Relaxed structures from a DFT study of these cases:
- MoO2Cl2 adsorbed on a full inhibitor layer of butanethiol (bound by BuSH → C4H9S* + ½ H2; 5.7 per nm²) on bare Ru(0001)
- the reaction MoO2Cl2 → MoOCl2* + O* at a full inhibitor layer of butanethiol (bound by BuSH → C4H9S* + ½ H2; 5.7 per nm²) on bare Ru(0001)
- the reaction [C4H9S]* + MoO2Cl2 → Cl* + [C4H9S]MoO2Cl* at a full inhibitor layer of butanethiol (bound by BuSH → C4H9S* + ½ H2; 5.7 per nm²) on bare Ru(0001)
- MoO2Cl2 adsorbed on a full inhibitor layer of butanethiol (bound by BuSH → C4H9S* + ½ H2; 5.7 per nm²), less one molecule per cell, on bare Ru(0001)
- the reaction MoO2Cl2 → MoO2Cl2* (between the inhibitors) at a full inhibitor layer of butanethiol (bound by BuSH → C4H9S* + ½ H2; 5.7 per nm²), less one molecule per cell, on bare Ru(0001)
- the reaction MoO2Cl2 → MoOCl2* + O* at a full inhibitor layer of butanethiol (bound by BuSH → C4H9S* + ½ H2; 5.7 per nm²), less one molecule per cell, on bare Ru(0001)
- the reaction [C4H9S]* + MoO2Cl2 → Cl* + [C4H9S]MoO2Cl* at a full inhibitor layer of butanethiol (bound by BuSH → C4H9S* + ½ H2; 5.7 per nm²), less one molecule per cell, on bare Ru(0001)

They can include metastable forms and reference structures, such as a clean host or a free molecule. Learned potentials proposed many of the starting structures, and made any amorphous part.

A slab (C36Cl2H81MoO2Ru100S9), relaxed in r2SCAN+rVV10 with the first 50 atoms held:
231
Lattice="13.485 0 0 -6.7425 11.6784 0 0 0 30" pbc="T T F"
Ru 0 1.557 6
Ru 2.697 1.557 6
Ru 5.394 1.557 6
Ru 8.091 1.557 6
Ru 10.788 1.557 6
Ru -1.349 3.893 6
Ru 1.348 3.893 6
Ru 4.045 3.893 6
Ru 6.742 3.893 6
Ru 9.439 3.893 6
Ru -2.697 6.229 6
Ru 0 6.229 6
Ru 2.697 6.229 6
Ru 5.394 6.229 6
Ru 8.091 6.229 6
Ru -4.046 8.564 6
Ru -1.349 8.564 6
Ru 1.348 8.564 6
Ru 4.045 8.564 6
Ru 6.742 8.564 6
Ru -5.394 10.9 6
Ru -2.697 10.9 6
Ru 0 10.9 6
Ru 2.697 10.9 6
Ru 5.394 10.9 6
Ru 1.348 0.779 8.126
Ru 4.045 0.779 8.126
Ru 6.742 0.779 8.126
Ru 9.439 0.779 8.126
Ru 12.136 0.779 8.126
Ru 0 3.114 8.126
Ru 2.697 3.114 8.126
Ru 5.394 3.114 8.126
Ru 8.091 3.114 8.126
Ru 10.788 3.114 8.126
Ru -1.349 5.45 8.126
Ru 1.348 5.45 8.126
Ru 4.045 5.45 8.126
Ru 6.742 5.45 8.126
Ru 9.439 5.45 8.126
Ru -2.697 7.786 8.126
Ru 0 7.786 8.126
Ru 2.697 7.786 8.126
Ru 5.394 7.786 8.126
Ru 8.091 7.786 8.126
Ru -4.046 10.121 8.126
Ru -1.349 10.121 8.126
Ru 1.348 10.121 8.126
Ru 4.045 10.121 8.126
Ru 6.742 10.121 8.126
Ru 5.391 1.559 10.239
Ru 8.086 1.551 10.221
Ru 10.786 1.559 10.236
Ru 6.73 3.899 10.247
Ru -2.698 6.236 10.228
Ru -0.009 6.226 10.233
Ru 8.091 6.227 10.243
Ru -4.051 8.574 10.239
Ru -1.348 8.556 10.247
Ru 4.05 8.561 10.234
Ru 0.007 10.901 10.233
Ru 2.7 10.901 10.231
Ru 0.015 1.556 10.255
Ru 2.696 1.567 10.262
Ru -1.357 3.894 10.255
Ru 1.353 3.883 10.252
Ru 4.037 3.896 10.252
Ru 9.445 3.895 10.25
Ru 2.697 6.23 10.265
Ru 5.398 6.239 10.251
Ru 1.351 8.556 10.251
Ru 6.734 8.568 10.265
Ru -5.393 10.905 10.261
Ru -2.706 10.908 10.261
Ru 5.398 10.898 10.255
Ru 1.345 0.786 12.34
Ru 4.039 0.768 12.324
Ru 6.77 0.783 12.286
Ru 9.424 0.767 12.28
Ru 12.122 0.779 12.31
Ru 5.41 3.096 12.317
Ru 10.779 3.112 12.314
Ru -0.005 3.151 12.328
Ru 8.073 3.151 12.301
Ru -1.344 5.445 12.311
Ru 4.048 5.419 12.323
Ru 9.418 5.428 12.315
Ru 1.336 5.477 12.296
Ru 6.748 5.467 12.282
Ru -2.678 7.747 12.306
Ru 0.006 7.82 12.322
Ru 2.692 7.768 12.326
Ru 8.069 7.764 12.317
Ru -4.026 10.11 12.334
Ru -1.343 10.11 12.302
Ru 1.345 10.131 12.312
Ru 4.041 10.116 12.314
Ru 6.743 10.172 12.347
Ru 2.678 3.145 12.354
Ru 5.419 7.77 12.351
S 5.523 1.519 14.037
S 10.688 1.474 14.048
S -4.035 8.473 13.999
S 4.024 8.561 14.021
S 0.052 9.349 14.094
S -0.232 4.616 14.16
S 3.593 4.239 14.282
S 8.581 4.401 14.262
S -5.848 11.289 14.288
H 7.295 6.313 15.059
H -0.166 1.556 15.244
H 6.345 4.815 15.172
H 2.058 5.911 15.206
H -2.226 3.904 15.277
C 7.331 5.258 15.349
H 8.898 0.589 15.366
C -0.013 0.542 15.609
C 9.939 0.799 15.614
H 7.174 2.135 15.612
C -1.25 4.214 15.65
C 2.828 5.256 15.618
H 12.502 0.061 15.74
C 6.242 1.574 15.735
H 1.183 7.955 15.654
C -4.227 8.523 15.821
C 0.313 8.607 15.768
H 6 9.503 15.764
H 3.712 11.526 15.758
H 3.676 5.871 15.941
H -0.563 7.976 15.932
C 4.008 8.734 15.856
H 6.484 0.532 15.964
H 8.203 8.761 15.984
H -3.523 10.528 15.999
H -0.755 3.353 16.104
H 3.424 9.634 16.058
H -1.967 6.156 16.212
H -4.031 7.506 16.174
H 3.46 7.876 16.248
H -2.277 9.317 16.241
H 5.885 7.833 16.268
C 5.422 8.816 16.392
H 5.166 3.243 16.535
H 1.356 3.972 16.517
C -3.322 9.554 16.46
H 9.547 2.644 16.621
C -1.364 5.348 16.646
H 1.774 0.966 16.723
H 4.343 1.706 16.718
H 1.42 10.19 16.714
C 10.083 1.708 16.81
C 5.327 2.186 16.772
C 2.315 4.429 16.784
C 7.797 5.069 16.784
H -0.322 10.351 16.85
C 0.801 0.486 16.889
H 8.832 5.422 16.869
H -0.375 5.768 16.859
C 0.496 9.624 16.877
H 11.132 1.975 16.956
H 3.001 3.603 16.994
H 7.827 3.997 17.01
H -5.733 11.117 17.131
H 10.49 4.46 17.738
H 5.889 5.518 17.676
H 7.019 6.863 17.667
C 6.945 5.782 17.824
H 1.538 6.158 17.791
H 8.499 0.754 17.909
H -0.005 2.212 17.893
C -1.993 4.846 17.945
C 5.485 9.266 17.853
H 5.182 10.318 17.909
C 2.172 5.297 18.031
C -3.556 9.62 17.965
H 3.61 0.052 18.119
C 9.546 1.034 18.069
C 0.096 1.137 18.076
H 10.088 0.092 18.225
H 12.562 0.742 18.152
C 5.895 2.048 18.181
H 6.88 2.525 18.225
H 1.234 8.112 18.216
C 0.522 8.943 18.246
H 6.528 9.234 18.188
H -4.629 9.682 18.168
H -1.418 3.986 18.307
H 3.155 5.713 18.283
H 6.062 0.989 18.402
H -0.461 8.495 18.435
H -3.228 8.689 18.435
H -1.765 10.69 18.527
H 3.565 8.53 18.577
C -2.848 10.798 18.61
H -2.664 6.757 18.706
H 4.895 7.385 18.762
C 4.63 8.444 18.809
H 4.807 3.716 19.042
H 0.606 4.173 19.025
C -2.06 5.905 19.031
H 4.013 2.151 19.242
C 4.983 2.654 19.237
H 9.146 2.857 19.177
C 1.603 4.565 19.236
C 7.383 5.461 19.245
C 9.667 1.906 19.31
H -1.066 6.284 19.278
H 1.908 10.266 19.262
C 0.824 0.901 19.392
H 1.844 1.286 19.35
H 8.436 5.711 19.39
C 0.897 9.874 19.391
H 10.713 2.135 19.528
H 2.236 3.722 19.518
H 7.26 4.4 19.472
H 0.217 10.726 19.458
H -5.86 11.512 19.619
H -3.09 10.884 19.67
H 4.773 8.774 19.839
H -2.506 5.515 19.948
H 6.816 6.029 19.983
H 1.523 5.225 20.102
H 0.317 1.394 20.224
H 9.243 1.413 20.186
H 5.409 2.565 20.237
H 0.86 9.349 20.347
O 8.237 8.562 20.439
Cl -2.103 8.634 21.364
Mo -4.278 8.05 21.734
O 9.104 6.375 21.925
Cl -4.91 9.11 23.638

A slab (C36Cl2H81MoO2Ru100S9), relaxed in r2SCAN+rVV10 with the first 50 atoms held:
231
Lattice="13.485 0 0 -6.7425 11.6784 0 0 0 30" pbc="T T F"
Ru 0 1.557 6
Ru 2.697 1.557 6
Ru 5.394 1.557 6
Ru 8.091 1.557 6
Ru 10.788 1.557 6
Ru -1.349 3.893 6
Ru 1.348 3.893 6
Ru 4.045 3.893 6
Ru 6.742 3.893 6
Ru 9.439 3.893 6
Ru -2.697 6.229 6
Ru 0 6.229 6
Ru 2.697 6.229 6
Ru 5.394 6.229 6
Ru 8.091 6.229 6
Ru -4.046 8.564 6
Ru -1.349 8.564 6
Ru 1.348 8.564 6
Ru 4.045 8.564 6
Ru 6.742 8.564 6
Ru -5.394 10.9 6
Ru -2.697 10.9 6
Ru 0 10.9 6
Ru 2.697 10.9 6
Ru 5.394 10.9 6
Ru 1.348 0.779 8.126
Ru 4.045 0.779 8.126
Ru 6.742 0.779 8.126
Ru 9.439 0.779 8.126
Ru 12.136 0.779 8.126
Ru 0 3.114 8.126
Ru 2.697 3.114 8.126
Ru 5.394 3.114 8.126
Ru 8.091 3.114 8.126
Ru 10.788 3.114 8.126
Ru -1.349 5.45 8.126
Ru 1.348 5.45 8.126
Ru 4.045 5.45 8.126
Ru 6.742 5.45 8.126
Ru 9.439 5.45 8.126
Ru -2.697 7.786 8.126
Ru 0 7.786 8.126
Ru 2.697 7.786 8.126
Ru 5.394 7.786 8.126
Ru 8.091 7.786 8.126
Ru -4.046 10.121 8.126
Ru -1.349 10.121 8.126
Ru 1.348 10.121 8.126
Ru 4.045 10.121 8.126
Ru 6.742 10.121 8.126
Ru 5.392 1.558 10.239
Ru 8.089 1.552 10.222
Ru 10.786 1.559 10.238
Ru 6.73 3.899 10.249
Ru -2.699 6.235 10.231
Ru -0.009 6.226 10.234
Ru 8.09 6.227 10.243
Ru -4.051 8.575 10.241
Ru -1.347 8.555 10.246
Ru 4.051 8.562 10.234
Ru 0.009 10.901 10.231
Ru 2.701 10.902 10.233
Ru 0.014 1.558 10.254
Ru 2.695 1.567 10.26
Ru -1.358 3.894 10.256
Ru 1.354 3.883 10.252
Ru 4.038 3.895 10.253
Ru 9.447 3.895 10.253
Ru 2.696 6.229 10.262
Ru 5.399 6.24 10.253
Ru 1.351 8.555 10.251
Ru 6.734 8.569 10.269
Ru -5.392 10.904 10.262
Ru -2.707 10.907 10.258
Ru 5.399 10.899 10.254
Ru 1.348 0.785 12.334
Ru 4.041 0.768 12.321
Ru 6.77 0.782 12.284
Ru 9.426 0.768 12.286
Ru 12.124 0.778 12.311
Ru 5.408 3.094 12.315
Ru 10.78 3.111 12.318
Ru -0.006 3.151 12.326
Ru 8.074 3.152 12.301
Ru -1.343 5.444 12.312
Ru 4.045 5.42 12.322
Ru 9.414 5.43 12.319
Ru 1.336 5.477 12.296
Ru 6.752 5.467 12.284
Ru -2.678 7.746 12.307
Ru 0.006 7.821 12.322
Ru 2.695 7.768 12.322
Ru 8.076 7.765 12.317
Ru -4.027 10.11 12.336
Ru -1.344 10.111 12.296
Ru 1.345 10.131 12.312
Ru 4.044 10.115 12.314
Ru 2.678 3.145 12.352
Ru 5.421 7.769 12.351
Ru 6.744 10.175 12.351
S 5.513 1.506 14.03
S -4.036 8.468 14.009
S 4.017 8.558 14.018
S 10.696 1.473 14.056
S 0.038 9.358 14.087
S -0.23 4.617 14.16
S 3.586 4.237 14.28
S 8.536 4.409 14.268
S -5.81 11.301 14.292
H 6.269 4.749 15.129
H 7.178 6.273 15.08
H 0.062 1.66 15.236
H 2.062 5.911 15.225
H -2.25 3.968 15.273
C 7.237 5.212 15.345
H 8.929 0.558 15.384
C 0.081 0.631 15.595
C 9.961 0.809 15.638
C -1.262 4.239 15.647
C 2.825 5.243 15.629
H 12.542 0.269 15.682
C 6.197 1.479 15.741
H 7.123 2.059 15.67
H 1.194 8.002 15.652
C -4.375 8.407 15.812
C 0.287 8.604 15.751
C 3.901 8.75 15.844
H 5.78 9.769 15.831
H 3.764 11.558 15.82
H 6.449 0.431 15.921
H -0.557 7.925 15.88
H 8.081 8.764 15.902
H 3.679 5.844 15.961
H 3.201 9.574 15.999
H -0.8 3.357 16.097
H 9.148 7.347 16.08
H -1.896 6.208 16.211
H 3.45 7.835 16.229
H -3.394 10.264 16.227
H 5.86 8.106 16.369
C 5.265 9.021 16.444
H 1.332 3.975 16.516
H 9.533 2.695 16.553
H 5.063 3.088 16.576
C -1.326 5.376 16.643
H -2.409 8.842 16.563
C -3.424 9.247 16.637
H 4.274 1.524 16.691
H 1.226 10.294 16.699
H 1.845 0.874 16.802
C 10.056 1.766 16.803
C 5.244 2.028 16.781
C 2.306 4.402 16.782
C 7.654 5.004 16.793
C 0.831 0.468 16.904
H 8.689 5.345 16.923
H -0.319 5.751 16.854
C 0.389 9.609 16.881
H -0.519 10.221 16.919
H 11.1 2.034 16.982
H 2.971 3.552 16.962
H 7.662 3.931 17.015
H -5.795 11.078 17.111
H 5.717 5.444 17.629
H 6.828 6.805 17.619
H 10.471 4.623 17.747
C 6.765 5.727 17.798
H 1.601 6.133 17.845
H 8.423 0.859 17.869
H 0.09 2.211 17.927
C -1.977 4.908 17.944
C 5.184 9.497 17.893
H 4.676 10.468 17.911
H 12.565 0.787 18.11
C 0.121 1.127 18.083
C 9.462 1.147 18.064
C 2.2 5.24 18.055
H 1.401 8.177 18.12
C -3.88 9.28 18.093
H -4.916 9.623 18.139
C 5.785 1.857 18.198
C 0.578 8.893 18.217
H 9.993 0.215 18.289
H 6.764 2.341 18.275
H -1.48 3.991 18.281
H 3.2 5.608 18.317
H 6.197 9.673 18.265
H 5.955 0.792 18.395
H -0.315 8.294 18.426
H -3.901 8.265 18.503
H -2.959 11.185 18.546
H 3.433 8.38 18.553
H -2.384 6.887 18.736
C 4.476 8.536 18.838
H 4.97 7.563 18.851
H 0.581 4.171 19.023
H -1.991 9.786 19.03
C -3.01 10.173 18.962
H 9.033 3.023 19.068
H 4.68 3.502 19.078
C -1.922 5.948 19.051
H 3.873 1.937 19.209
C 4.846 2.434 19.246
C 1.602 4.491 19.236
C 7.163 5.439 19.239
H 1.812 10.358 19.228
C 9.532 2.072 19.271
H -0.888 6.166 19.332
C 0.785 0.81 19.416
H 1.834 1.115 19.416
H 8.193 5.76 19.428
C 0.868 9.831 19.379
H 10.569 2.296 19.533
H 2.184 3.599 19.472
H 7.101 4.372 19.465
H 0.083 10.583 19.494
H -5.987 11.415 19.622
H -2.445 5.608 19.945
H 6.518 5.964 19.946
H 4.486 8.918 19.86
H -3.403 10.25 19.977
H 9.055 1.623 20.144
H 1.575 5.116 20.131
H 0.292 1.323 20.244
O 7.345 8.788 20.177
H 5.243 2.313 20.255
H 0.94 9.282 20.319
Mo 7.717 8.414 21.79
Cl -3.656 7.567 21.887
O 6.602 7.306 22.406
Cl -5.764 10.328 23.01

A slab (C36Cl2H81MoO2Ru100S9, net moment 0.4 μB), relaxed in r2SCAN+rVV10 with the first 50 atoms held:
231
Lattice="13.485 0 0 -6.7425 11.6784 0 0 0 30" pbc="T T F"
Ru 0 1.557 6
Ru 2.697 1.557 6
Ru 5.394 1.557 6
Ru 8.091 1.557 6
Ru 10.788 1.557 6
Ru -1.349 3.893 6
Ru 1.348 3.893 6
Ru 4.045 3.893 6
Ru 6.742 3.893 6
Ru 9.439 3.893 6
Ru -2.697 6.229 6
Ru 0 6.229 6
Ru 2.697 6.229 6
Ru 5.394 6.229 6
Ru 8.091 6.229 6
Ru -4.046 8.564 6
Ru -1.349 8.564 6
Ru 1.348 8.564 6
Ru 4.045 8.564 6
Ru 6.742 8.564 6
Ru -5.394 10.9 6
Ru -2.697 10.9 6
Ru 0 10.9 6
Ru 2.697 10.9 6
Ru 5.394 10.9 6
Ru 1.348 0.779 8.126
Ru 4.045 0.779 8.126
Ru 6.742 0.779 8.126
Ru 9.439 0.779 8.126
Ru 12.136 0.779 8.126
Ru 0 3.114 8.126
Ru 2.697 3.114 8.126
Ru 5.394 3.114 8.126
Ru 8.091 3.114 8.126
Ru 10.788 3.114 8.126
Ru -1.349 5.45 8.126
Ru 1.348 5.45 8.126
Ru 4.045 5.45 8.126
Ru 6.742 5.45 8.126
Ru 9.439 5.45 8.126
Ru -2.697 7.786 8.126
Ru 0 7.786 8.126
Ru 2.697 7.786 8.126
Ru 5.394 7.786 8.126
Ru 8.091 7.786 8.126
Ru -4.046 10.121 8.126
Ru -1.349 10.121 8.126
Ru 1.348 10.121 8.126
Ru 4.045 10.121 8.126
Ru 6.742 10.121 8.126
Ru 5.392 1.558 10.239
Ru 8.087 1.552 10.222
Ru 10.786 1.559 10.236
Ru 6.73 3.899 10.247
Ru -2.698 6.236 10.228
Ru -0.009 6.226 10.234
Ru 8.091 6.227 10.243
Ru -4.05 8.574 10.239
Ru -1.348 8.556 10.247
Ru 4.05 8.562 10.235
Ru 0.008 10.901 10.233
Ru 2.7 10.901 10.232
Ru 0.015 1.557 10.255
Ru 2.696 1.567 10.263
Ru -1.357 3.894 10.255
Ru 1.354 3.882 10.253
Ru 4.037 3.896 10.252
Ru 9.445 3.894 10.251
Ru 2.697 6.23 10.264
Ru 5.399 6.24 10.251
Ru 1.351 8.556 10.251
Ru 6.734 8.568 10.266
Ru -5.392 10.906 10.261
Ru -2.706 10.908 10.26
Ru 5.398 10.898 10.254
Ru 1.345 0.785 12.341
Ru 4.04 0.767 12.325
Ru 6.77 0.783 12.287
Ru 9.424 0.768 12.281
Ru 12.122 0.778 12.31
Ru 5.409 3.095 12.316
Ru 10.779 3.111 12.314
Ru -0.005 3.151 12.329
Ru 8.072 3.153 12.301
Ru -1.344 5.445 12.312
Ru 4.048 5.419 12.322
Ru 9.417 5.429 12.314
Ru 1.336 5.477 12.296
Ru 6.748 5.467 12.282
Ru -2.678 7.747 12.307
Ru 0.006 7.82 12.323
Ru 2.693 7.767 12.326
Ru 8.07 7.764 12.317
Ru -4.026 10.109 12.334
Ru -1.343 10.11 12.301
Ru 1.345 10.131 12.313
Ru 4.042 10.116 12.314
Ru 6.743 10.173 12.346
Ru 2.679 3.145 12.355
Ru 5.418 7.77 12.352
S 5.523 1.52 14.038
S 10.689 1.474 14.049
S -4.036 8.474 14
S 4.023 8.562 14.022
S 0.05 9.349 14.094
S -0.231 4.618 14.161
S 3.593 4.242 14.282
S 8.583 4.402 14.262
S -5.849 11.289 14.289
H 7.295 6.312 15.06
H -0.166 1.557 15.245
H 6.345 4.814 15.171
H 2.059 5.914 15.207
H -2.226 3.906 15.275
C 7.331 5.257 15.349
H 8.898 0.59 15.365
C -0.013 0.542 15.609
C 9.939 0.8 15.614
H 7.174 2.134 15.613
C -1.25 4.215 15.65
C 2.828 5.258 15.619
H 12.502 0.062 15.74
C 6.242 1.573 15.736
H 1.183 7.956 15.653
C -4.226 8.523 15.823
C 0.313 8.607 15.768
H 6 9.502 15.766
H 3.712 11.526 15.758
H 3.677 5.871 15.943
H -0.563 7.976 15.931
C 4.008 8.734 15.858
H 6.484 0.532 15.966
H 8.204 8.76 15.987
H -3.524 10.529 16
H -0.756 3.353 16.103
H 3.424 9.635 16.059
H -1.967 6.156 16.213
H -4.029 7.506 16.176
H 3.459 7.876 16.249
H -2.277 9.319 16.243
H 5.884 7.833 16.272
C 5.422 8.816 16.395
H 5.166 3.242 16.535
H 1.355 3.974 16.518
C -3.323 9.556 16.462
H 9.546 2.644 16.622
C -1.364 5.348 16.646
H 1.773 0.966 16.725
H 4.343 1.704 16.719
H 1.419 10.19 16.715
C 10.082 1.708 16.811
C 5.327 2.186 16.773
C 2.315 4.43 16.785
C 7.797 5.067 16.783
C 0.8 0.486 16.89
H 8.831 5.419 16.87
H -0.374 5.767 16.86
C 0.495 9.624 16.877
H -0.323 10.35 16.851
H 11.132 1.975 16.956
H 3 3.604 16.994
H 7.825 3.995 17.01
H -5.733 11.118 17.132
H 10.49 4.458 17.737
H 5.888 5.517 17.673
H 7.019 6.862 17.665
C 6.943 5.782 17.822
H 1.54 6.16 17.792
H 8.499 0.754 17.909
H -0.005 2.213 17.894
C -1.994 4.845 17.945
C 5.484 9.266 17.856
H 5.18 10.318 17.911
C 2.172 5.299 18.032
C -3.557 9.622 17.967
H 3.609 0.055 18.12
C 9.546 1.034 18.069
C 0.096 1.137 18.077
H 10.088 0.092 18.225
H 12.561 0.743 18.152
C 5.894 2.049 18.182
H 6.879 2.524 18.226
H 1.233 8.112 18.217
C 0.521 8.943 18.246
H 6.527 9.235 18.191
H -4.63 9.683 18.17
H -1.419 3.986 18.307
H 3.156 5.712 18.284
H 6.06 0.989 18.403
H -0.462 8.495 18.436
H -3.228 8.691 18.437
H -1.766 10.692 18.528
H 3.565 8.529 18.58
C -2.848 10.8 18.611
H -2.667 6.757 18.706
H 4.896 7.385 18.765
C 4.63 8.444 18.811
H 4.805 3.717 19.042
H 0.603 4.176 19.024
C -2.062 5.905 19.03
H 4.011 2.153 19.242
C 4.981 2.656 19.237
H 9.146 2.857 19.179
C 1.601 4.567 19.236
C 7.38 5.46 19.244
C 9.668 1.905 19.311
H -1.068 6.284 19.278
H 1.908 10.263 19.264
C 0.823 0.901 19.393
H 1.844 1.287 19.351
H 8.432 5.711 19.391
C 0.896 9.873 19.391
H 10.714 2.135 19.528
H 2.232 3.723 19.518
H 7.257 4.4 19.471
H 0.218 10.727 19.458
H -5.859 11.511 19.62
H -3.09 10.886 19.671
H 4.773 8.774 19.841
H -2.508 5.516 19.947
H 6.811 6.03 19.98
H 1.521 5.227 20.102
H 0.317 1.394 20.225
H 9.244 1.411 20.187
H 5.407 2.567 20.237
H 0.856 9.35 20.347
O 8.222 8.565 20.415
Cl -2.117 8.645 21.366
Mo -4.298 8.046 21.716
O 9.094 6.369 21.918
Cl -4.92 9.122 23.62

A slab (C36Cl2H81MoO2Ru100S9), relaxed in r2SCAN+rVV10 with the first 50 atoms held:
231
Lattice="13.485 0 0 -6.7425 11.6784 0 0 0 30" pbc="T T F"
Ru 0 1.557 6
Ru 2.697 1.557 6
Ru 5.394 1.557 6
Ru 8.091 1.557 6
Ru 10.788 1.557 6
Ru -1.349 3.893 6
Ru 1.348 3.893 6
Ru 4.045 3.893 6
Ru 6.742 3.893 6
Ru 9.439 3.893 6
Ru -2.697 6.229 6
Ru 0 6.229 6
Ru 2.697 6.229 6
Ru 5.394 6.229 6
Ru 8.091 6.229 6
Ru -4.046 8.564 6
Ru -1.349 8.564 6
Ru 1.348 8.564 6
Ru 4.045 8.564 6
Ru 6.742 8.564 6
Ru -5.394 10.9 6
Ru -2.697 10.9 6
Ru 0 10.9 6
Ru 2.697 10.9 6
Ru 5.394 10.9 6
Ru 1.348 0.779 8.126
Ru 4.045 0.779 8.126
Ru 6.742 0.779 8.126
Ru 9.439 0.779 8.126
Ru 12.136 0.779 8.126
Ru 0 3.114 8.126
Ru 2.697 3.114 8.126
Ru 5.394 3.114 8.126
Ru 8.091 3.114 8.126
Ru 10.788 3.114 8.126
Ru -1.349 5.45 8.126
Ru 1.348 5.45 8.126
Ru 4.045 5.45 8.126
Ru 6.742 5.45 8.126
Ru 9.439 5.45 8.126
Ru -2.697 7.786 8.126
Ru 0 7.786 8.126
Ru 2.697 7.786 8.126
Ru 5.394 7.786 8.126
Ru 8.091 7.786 8.126
Ru -4.046 10.121 8.126
Ru -1.349 10.121 8.126
Ru 1.348 10.121 8.126
Ru 4.045 10.121 8.126
Ru 6.742 10.121 8.126
Ru 8.092 1.546 10.224
Ru 10.787 1.549 10.224
Ru 1.356 3.878 10.247
Ru 4.046 3.898 10.249
Ru 6.733 3.904 10.24
Ru 9.449 3.897 10.247
Ru -2.704 6.238 10.23
Ru -0.013 6.222 10.219
Ru 2.71 6.233 10.248
Ru 5.407 6.243 10.23
Ru 1.362 8.563 10.227
Ru -5.403 10.9 10.199
Ru -2.695 10.909 10.244
Ru 2.711 10.899 10.242
Ru 5.385 1.549 10.26
Ru -0.02 1.554 10.25
Ru 2.717 1.562 10.254
Ru -1.351 3.883 10.25
Ru 8.094 6.24 10.254
Ru -4.039 8.553 10.257
Ru -1.376 8.566 10.267
Ru 4.066 8.562 10.26
Ru 6.752 8.564 10.276
Ru 0.001 10.901 10.253
Ru 5.389 10.925 10.288
Ru 1.311 0.795 12.242
Ru 0.01 7.78 12.247
Ru 6.812 0.754 12.311
Ru 9.419 0.769 12.277
Ru 5.394 3.104 12.311
Ru 8.081 3.14 12.276
Ru 10.779 3.135 12.313
Ru -0.009 3.158 12.319
Ru 2.7 3.159 12.343
Ru -1.331 5.423 12.28
Ru 1.35 5.443 12.271
Ru 6.777 5.441 12.318
Ru 4.056 5.452 12.294
Ru 9.452 5.46 12.3
Ru 2.697 7.765 12.311
Ru 1.371 10.118 12.305
Ru 4.069 10.086 12.342
Ru 6.776 10.119 12.301
Ru -4 10.19 12.312
Ru 5.414 7.787 12.353
Ru 8.092 7.822 12.367
Ru -1.279 10.107 12.369
Ru 4.016 0.765 12.463
Ru -2.663 7.784 12.461
Ru 12.166 0.777 12.577
S 1.26 8.504 14.002
S 5.506 1.566 14.059
S 10.543 1.585 14.051
S 7.991 4.553 14.114
O -3.658 11.264 14.055
S 0.234 0.215 14.188
S -0.22 4.567 14.164
S 3.612 4.354 14.258
S 4.493 8.804 14.293
O -1.136 10.065 14.413
Mo -2.874 9.59 14.467
S 8.287 8.574 14.585
Cl -2.251 7.218 14.796
H 1.592 1.809 15.345
H 6.406 3.426 15.475
H -2.228 4.81 15.474
H 1.807 5.463 15.455
H 3.339 6.371 15.491
H 3.167 11.483 15.457
C 9.865 0.881 15.626
H 8.811 1.173 15.598
C 0.67 1.297 15.633
C 2.885 5.382 15.607
H 8.695 6.488 15.635
H 3.906 0.794 15.652
C 4.73 1.501 15.74
H -0.124 2.035 15.722
H -1.501 3.219 15.676
C -1.289 4.285 15.653
C 7.077 4.254 15.694
H 6.992 6.962 15.653
H 6.376 9.503 15.685
H 4.327 2.511 15.846
C 0.954 8.42 15.817
C 5.292 9.463 15.825
H 6.465 5.141 15.854
C 8.006 7.304 15.86
H -0.098 8.137 15.896
H 0.783 10.538 15.876
H 4.927 10.488 15.926
H 1.584 7.61 16.189
C 1.227 9.748 16.489
H 2.307 9.921 16.51
H 5.917 0.078 16.803
H 8.334 2.941 16.841
H 8.895 4.597 16.798
H -0.364 5.837 16.799
H -5.086 11.435 16.75
C 0.834 0.465 16.887
H 11.612 1.038 16.872
C 5.639 1.129 16.889
C 10.553 1.319 16.899
H 6.561 1.72 16.883
C 7.994 3.98 16.872
C 3.236 4.745 16.939
C -0.587 4.769 16.904
H 5.313 7.609 16.917
Cl -2.906 10.019 16.875
H 10.516 2.408 16.984
H 2.772 3.753 17
H 0.374 4.251 17.008
H 4.32 4.578 16.988
H 3.8 8.475 17.025
C 4.887 8.614 17.022
H 6.676 11.542 17.058
C 8.171 7.797 17.298
H 8.235 8.888 17.321
H -3.198 7.447 17.472
H 1.971 1.961 17.936
H 7.275 7.527 17.862
H -0.422 9.611 17.851
C 0.653 9.812 17.902
H -2.42 4.98 17.999
C -4.11 7.218 18.028
H 3.111 11.289 18.002
C 9.894 0.696 18.127
H 3.925 0.823 18.127
C 1.096 1.327 18.119
C 2.809 5.58 18.138
H 1.729 5.745 18.098
H 9.28 6.13 18.05
H 3.273 6.568 18.07
H 8.85 1.025 18.176
C 4.872 1.365 18.193
H 6.352 3.687 18.232
C 7.286 4.257 18.197
C -1.428 4.544 18.156
H 6.997 5.315 18.224
H 0.252 2.009 18.279
H 4.615 2.428 18.267
H -1.58 3.47 18.299
H 6.368 9.538 18.287
H 0.752 10.839 18.26
C 5.323 9.228 18.354
H 4.75 10.144 18.529
H 1.208 7.831 18.613
C 1.318 8.878 18.899
H 2.389 9.088 18.976
H -4.578 11.471 19.21
H -0.653 6.217 19.298
C 1.329 0.48 19.363
H 11.66 0.712 19.384
C 5.612 0.92 19.445
C 10.617 1.038 19.422
H 8.384 2.858 19.436
C 8.133 3.92 19.416
H 9.072 4.48 19.419
C -0.799 5.139 19.408
H 5.721 7.361 19.39
H -3.867 8.829 19.445
H 6.615 1.351 19.495
H 4.265 4.795 19.54
C 3.182 4.927 19.462
C -4.004 7.745 19.45
C 5.153 8.284 19.538
H -1.031 11.512 19.47
H 10.616 2.114 19.607
H 2.723 3.938 19.555
H 0.176 4.688 19.611
H -6.294 11.553 19.596
H 4.109 8 19.684
H 0.886 8.992 19.896
H -3.159 7.302 19.982
H 8.573 7.523 20.02
H 1.551 1.097 20.236
H 10.146 0.552 20.279
H 5.075 1.227 20.346
H 7.604 4.152 20.343
H -1.43 4.976 20.285
H 2.856 5.529 20.312
H 5.506 8.744 20.463
